Relaxed structures from a DFT study of the gas-phase reaction Hf(N(CH3)2)4 + cyclo[NHSiH2NHSiH2] → Hf(NHSiH2NHSiH2N(CH3)2)(N(CH3)2)3; second reactant: a molecular model of a silazane ring of two Si, surface modeled: silicon nitride

They can include metastable forms and fragments. Learned potentials proposed many of the starting structures.

A free molecule (8 C, 30 H, 1 Hf, 6 N and 2 Si atoms, singlet), relaxed in ωB97X-D3(BJ):
47
pbc="F F F"
Hf -0.182 0.299 -0.267
C 1.681 -2.216 0.644
H 2.172 -2.941 1.319
H 1.32 -2.742 -0.249
H 2.431 -1.474 0.326
N 0.561 -1.539 1.32
C 1.025 -1.012 2.615
H 1.899 -0.366 2.45
H 1.312 -1.829 3.304
H 0.237 -0.418 3.095
Si -0.802 -2.66 1.52
H -0.266 -3.906 2.143
H -1.281 -2.96 0.156
N -1.966 -2.006 2.578
H -2.036 -2.42 3.496
Si -2.609 -0.416 2.306
H -2.19 0.43 3.469
H -4.1 -0.417 2.303
N -1.993 0.083 0.805
H -2.707 0.533 0.241
C -1.351 3.006 -0.826
H -1.175 2.945 0.262
H -2.428 3.236 -0.966
H -0.779 3.881 -1.2
N -0.96 1.776 -1.483
C -1.151 1.843 -2.912
H -0.585 2.684 -3.365
H -2.216 1.992 -3.189
H -0.806 0.915 -3.389
C -0.904 -1.714 -2.378
H -0.755 -2.813 -2.356
H -1.827 -1.501 -1.811
H -1.092 -1.427 -3.432
N 0.221 -0.996 -1.812
C 1.433 -1.193 -2.57
H 1.73 -2.261 -2.615
H 1.331 -0.842 -3.617
H 2.274 -0.642 -2.119
C 2.279 1.966 -0.419
H 2.111 3.047 -0.598
H 3.336 1.837 -0.109
H 2.164 1.465 -1.396
N 1.347 1.423 0.548
C 1.331 2.175 1.782
H 0.517 1.833 2.442
H 1.169 3.257 1.601
H 2.28 2.084 2.351

The reactants' complex (8 C, 30 H, 1 Hf, 6 N and 2 Si atoms, singlet), relaxed in ωB97X-D3(BJ):
47
pbc="F F F"
Hf 0.479 0.39 -0.207
C 2.541 2.275 1.19
H 1.993 2.976 0.543
H 2.471 2.651 2.229
H 3.61 2.305 0.9
N 1.988 0.939 1.067
C 2.68 -0.013 1.911
H 2.625 0.266 2.982
H 3.753 -0.099 1.647
H 2.241 -1.02 1.814
C 1.334 2.278 -2.239
H 1.129 2.137 -3.32
H 1.708 3.312 -2.099
H 2.164 1.595 -1.979
N 0.166 2.006 -1.419
C -0.95 2.862 -1.743
H -1.816 2.618 -1.11
H -0.707 3.932 -1.587
H -1.259 2.751 -2.802
C 2.233 -2.014 -1.208
H 1.857 -3.059 -1.189
H 2.694 -1.813 -0.228
H 3.045 -1.977 -1.962
N 1.186 -1.061 -1.496
C 0.596 -1.281 -2.801
H -0.148 -0.502 -3.027
H 0.085 -2.264 -2.869
H 1.359 -1.254 -3.605
C -0.486 -2.468 1.022
H -0.574 -2.709 -0.046
H 0.524 -2.762 1.354
H -1.232 -3.055 1.582
N -0.689 -1.028 1.224
C -0.648 -0.685 2.653
H -0.76 0.401 2.778
H 0.313 -0.986 3.096
H -1.461 -1.19 3.203
N -3.288 -1.685 0.278
H -3.279 -2.473 -0.344
Si -4.595 -0.804 0.948
H -5.161 -1.315 2.229
H -5.752 -0.546 0.043
N -3.477 0.502 1.128
H -3.51 1.421 1.529
Si -2.141 -0.32 0.389
H -1.262 1.093 0.57
H -1.58 -0.327 -1.033
